Relaxed structures: R-3m PtCoO2(01-12) on I4/mmm Y2BiO2(001)

6 cells of PtCoO2(01-12) on 7 of Y2BiO2(001), with [2-1-10] along [1-10]; the film is strained by +3.3% and −3.2% in the plane and +0.0% along its normal. The learned potential PET-MAD placed the film on the substrate, for up to three pairs of terminations. DFT then relaxed up to 6 Å on each side of the interface, with the rest of the substrate held and the rest of the film rigid, and the same atoms of each slab alone.

The interface (14 Bi, 30 Co, 88 O, 30 Pt and 28 Y atoms), relaxed in r2SCAN+rVV10:
190
Lattice="3.8552 3.8552 0 -15.4207 11.5655 0 0 0 38.4" pbc="T T F"
Bi -3.863 3.854 7.39
Bi -0.008 3.854 7.39
Bi 3.848 3.854 7.39
Bi -7.718 7.709 7.39
Bi -3.863 7.709 7.39
Bi -11.573 11.565 7.39
Bi -7.718 11.565 7.39
Y -1.938 1.928 9.854
Y 1.917 1.928 9.854
Y -5.793 5.783 9.854
Y -1.938 5.783 9.854
Y -9.648 9.638 9.854
Y -5.793 9.638 9.854
Y -9.648 13.493 9.854
O -0.008 1.929 10.974
O -1.936 3.856 10.973
O 1.919 3.856 10.973
O -3.864 5.784 10.974
O -0.008 5.784 10.974
O -9.646 7.711 10.973
O -5.791 7.711 10.973
O -1.936 7.711 10.973
O -11.574 9.639 10.974
O -7.719 9.639 10.974
O -3.864 9.639 10.974
O -13.501 11.566 10.973
O -9.646 11.566 10.973
O -11.574 13.494 10.974
Y -3.866 3.858 12.061
Y -0.01 3.858 12.061
Y 3.845 3.858 12.061
Y -7.721 7.713 12.061
Y -3.866 7.713 12.061
Y -11.576 11.568 12.061
Y -7.721 11.568 12.061
Bi -1.928 1.928 14.271
Bi 1.928 1.928 14.271
Bi -5.783 5.783 14.271
Bi -1.928 5.783 14.271
Bi -9.638 9.638 14.271
Bi -5.783 9.638 14.271
Bi -9.638 13.493 14.271
Y 0.023 3.836 16.44
Y -3.877 3.881 16.445
Y -7.744 7.747 16.548
Y -3.824 7.682 16.51
Y -0.02 0.025 16.561
Y -11.605 11.609 16.571
Y -7.707 11.566 16.59
O -1.928 3.85 17.474
O 0.009 5.787 17.474
O -0.042 1.958 17.647
O 1.901 3.901 17.646
O -7.688 5.776 17.566
O -5.772 7.691 17.565
O -11.577 9.664 17.644
O -9.661 11.58 17.644
O -3.835 5.764 17.651
O -9.643 7.723 17.717
O -1.905 7.694 17.651
O -7.72 9.646 17.717
O -13.531 11.613 17.687
O -11.609 13.535 17.686
Y -1.831 5.69 18.626
Y -2.024 2.028 18.718
Y 1.846 2.014 18.731
Y -5.79 5.793 18.665
Y -5.708 9.566 18.727
Y -9.69 9.693 18.761
Y -9.652 13.511 18.785
O -2.048 3.965 20.498
O -0.109 5.904 20.498
O -8.471 6.535 20.62
O -6.533 8.473 20.62
O -12.973 11.023 20.629
O -11.022 12.975 20.628
Pt -0.622 2.577 21.202
Co -3.829 3.83 21.171
Pt 1.28 4.478 21.201
Co -1.948 5.804 21.187
Pt -5.134 7.078 21.231
Co -8.305 8.307 21.197
Pt -3.221 8.991 21.23
Pt -11.561 9.64 21.227
Co -6.444 10.301 21.237
Pt -9.638 11.563 21.227
Co -12.795 12.797 21.202
Co -10.906 14.763 21.247
O 0.776 1.172 21.728
O 2.685 3.08 21.728
O -3.737 5.662 21.73
O -1.806 7.593 21.73
O -10.153 8.245 21.734
O -8.244 10.155 21.733
O -3.509 3.511 23.066
O -1.572 5.428 23.135
O -8.011 8.014 23.113
O -6.075 9.931 23.129
O -10.58 14.437 23.104
O -12.508 12.51 23.157
Pt -2.131 2.132 23.579
Pt -0.208 4.064 23.629
Co -3.401 5.331 23.572
Pt -6.629 6.63 23.601
Co -1.474 7.258 23.572
Co -9.829 7.906 23.582
Pt -4.702 8.559 23.627
Co -7.905 9.831 23.582
Pt -11.132 11.133 23.626
Co -14.329 12.408 23.584
Pt -9.2 13.056 23.605
Co -12.406 14.331 23.584
O -0.74 0.742 24.091
O 1.193 2.664 24.099
O -5.233 5.234 24.09
O -3.301 7.158 24.098
O -9.731 9.732 24.096
O -7.804 11.662 24.097
O -3.079 5.005 25.425
O -1.148 6.936 25.426
O -9.504 7.578 25.428
O -7.576 9.505 25.428
O -14.004 12.075 25.43
O -12.073 14.005 25.43
Co -0.403 0.405 25.935
Co 1.525 2.333 25.935
Pt -1.69 3.617 25.934
Co -4.901 4.903 25.935
Pt 0.238 5.545 25.934
Pt -8.115 6.187 25.934
Co -2.973 6.831 25.935
Pt -6.188 8.115 25.934
Co -9.398 9.401 25.935
Pt -12.613 10.685 25.934
Co -7.471 11.329 25.935
Pt -10.685 12.613 25.934
O -0.291 2.22 26.449
O 1.636 4.148 26.449
O -4.789 6.718 26.449
O -2.862 8.645 26.449
O -11.214 9.288 26.449
O -9.287 11.216 26.449
O -0.063 0.066 27.757
O 1.865 1.994 27.757
O -4.561 4.564 27.757
O -2.633 6.491 27.757
O -9.058 9.061 27.757
O -7.131 10.989 27.757
Pt -3.167 3.167 28.231
Pt -1.24 5.094 28.231
Pt -7.665 7.664 28.231
Pt -5.737 9.592 28.231
Pt -12.163 12.162 28.231
Pt -10.235 14.09 28.231
Co 0.051 1.877 28.286
Co 1.979 3.805 28.286
Co -4.446 6.375 28.286
Co -2.519 8.303 28.286
Co -10.872 8.945 28.286
Co -8.944 10.873 28.286
O -1.767 1.767 28.768
O 0.161 3.695 28.768
O -6.264 6.265 28.768
O -4.337 8.192 28.768
O -10.762 10.762 28.768
O -8.834 12.69 28.768
O 0.372 1.56 30.155
O 2.3 3.487 30.155
O -4.126 6.057 30.155
O -2.198 7.985 30.155
O -10.551 8.627 30.155
O -8.623 10.555 30.155
Pt -2.706 4.637 30.539
Pt -0.778 6.564 30.539
Pt -9.131 7.207 30.539
Pt -7.203 9.134 30.539
Pt -13.629 11.704 30.539
Pt -11.701 13.632 30.539
Co -1.517 1.52 30.576
Co 0.411 3.447 30.576
Co -6.015 6.018 30.576
Co -4.087 7.945 30.576
Co -10.512 10.515 30.576
Co -8.585 12.443 30.576
O -1.355 3.284 31.06
O 0.573 5.212 31.06
O -7.78 5.855 31.06
O -5.852 7.782 31.06
O -12.278 10.352 31.06
O -10.35 12.28 31.06

The strained slab of R-3m PtCoO2(01-12) alone (30 Co, 60 O and 30 Pt atoms), relaxed in r2SCAN+rVV10:
120
Lattice="3.8552 3.8552 0 -15.4207 11.5655 0 0 0 24" pbc="T T F"
O -2.02 3.949 6.852
O -0.092 5.877 6.852
O -8.445 6.519 6.852
O -6.518 8.447 6.852
O -12.943 11.017 6.852
O -11.016 12.944 6.852
Co -3.777 3.779 7.347
Co -1.849 5.706 7.347
Co -8.275 8.277 7.348
Co -6.347 10.204 7.348
Co -12.773 12.774 7.347
Co -10.845 14.702 7.347
Pt -0.666 2.595 7.371
Pt 1.262 4.522 7.371
Pt -5.163 7.093 7.371
Pt -3.236 9.02 7.371
Pt -11.589 9.663 7.371
Pt -9.661 11.59 7.371
O 0.762 1.167 7.784
O 2.69 3.095 7.784
O -3.735 5.665 7.784
O -1.808 7.592 7.784
O -10.16 8.235 7.784
O -8.233 10.162 7.784
O -3.526 3.528 9.165
O -1.599 5.455 9.165
O -8.024 8.025 9.165
O -6.096 9.953 9.165
O -12.522 12.523 9.165
O -10.594 14.451 9.165
Co -3.426 5.355 9.636
Co -1.498 7.282 9.636
Co -9.851 7.925 9.636
Co -7.923 9.852 9.636
Co -14.349 12.423 9.636
Co -12.421 14.35 9.636
Pt -2.14 2.141 9.679
Pt -0.212 4.068 9.679
Pt -6.637 6.638 9.679
Pt -4.71 8.566 9.679
Pt -11.135 11.136 9.679
Pt -9.207 13.064 9.679
O -0.751 0.752 10.164
O 1.177 2.68 10.164
O -5.249 5.25 10.164
O -3.321 7.178 10.164
O -9.746 9.748 10.164
O -7.819 11.675 10.164
O -3.093 5.022 11.49
O -1.165 6.949 11.49
O -9.518 7.592 11.49
O -7.59 9.519 11.49
O -14.016 12.09 11.49
O -12.088 14.017 11.49
Co -0.417 0.419 12.001
Co 1.511 2.346 12.001
Pt -1.704 3.631 12
Co -4.914 4.917 12.001
Pt 0.224 5.558 12
Pt -8.129 6.201 12
Co -2.987 6.844 12.001
Pt -6.201 8.128 12
Co -9.412 9.414 12.001
Pt -12.627 10.698 12
Co -7.485 11.342 12.001
Pt -10.699 12.626 12
O -0.305 2.234 12.515
O 1.622 4.161 12.515
O -4.803 6.731 12.515
O -2.875 8.659 12.515
O -11.228 9.301 12.515
O -9.301 11.229 12.515
O -0.077 0.079 13.823
O 1.851 2.007 13.823
O -4.574 4.577 13.823
O -2.647 6.505 13.823
O -9.072 9.075 13.823
O -7.145 11.002 13.823
Pt -3.181 3.18 14.297
Pt -1.253 5.108 14.297
Pt -7.679 7.678 14.297
Pt -5.751 9.605 14.297
Pt -12.176 12.176 14.297
Pt -10.249 14.103 14.297
Co 0.038 1.891 14.352
Co 1.965 3.818 14.352
Co -4.46 6.388 14.352
Co -2.532 8.316 14.352
Co -10.885 8.959 14.352
Co -8.958 10.886 14.352
O -1.78 1.78 14.834
O 0.147 3.708 14.834
O -6.278 6.278 14.834
O -4.35 8.206 14.834
O -10.776 10.776 14.834
O -8.848 12.703 14.834
O 0.358 1.573 16.221
O 2.286 3.501 16.221
O -4.139 6.071 16.221
O -2.212 7.998 16.221
O -10.565 8.641 16.221
O -8.637 10.568 16.221
Co -1.531 1.533 16.642
Co 0.397 3.461 16.642
Pt -2.719 4.65 16.605
Co -6.028 6.031 16.642
Pt -0.792 6.578 16.605
Pt -9.145 7.22 16.605
Co -4.101 7.958 16.642
Pt -7.217 9.148 16.605
Co -10.526 10.529 16.642
Pt -13.642 11.718 16.605
Co -8.598 12.456 16.642
Pt -11.715 13.645 16.605
O -1.368 3.298 17.126
O 0.559 5.225 17.126
O -7.794 5.868 17.126
O -5.866 7.796 17.126
O -12.291 10.366 17.126
O -10.364 12.293 17.126
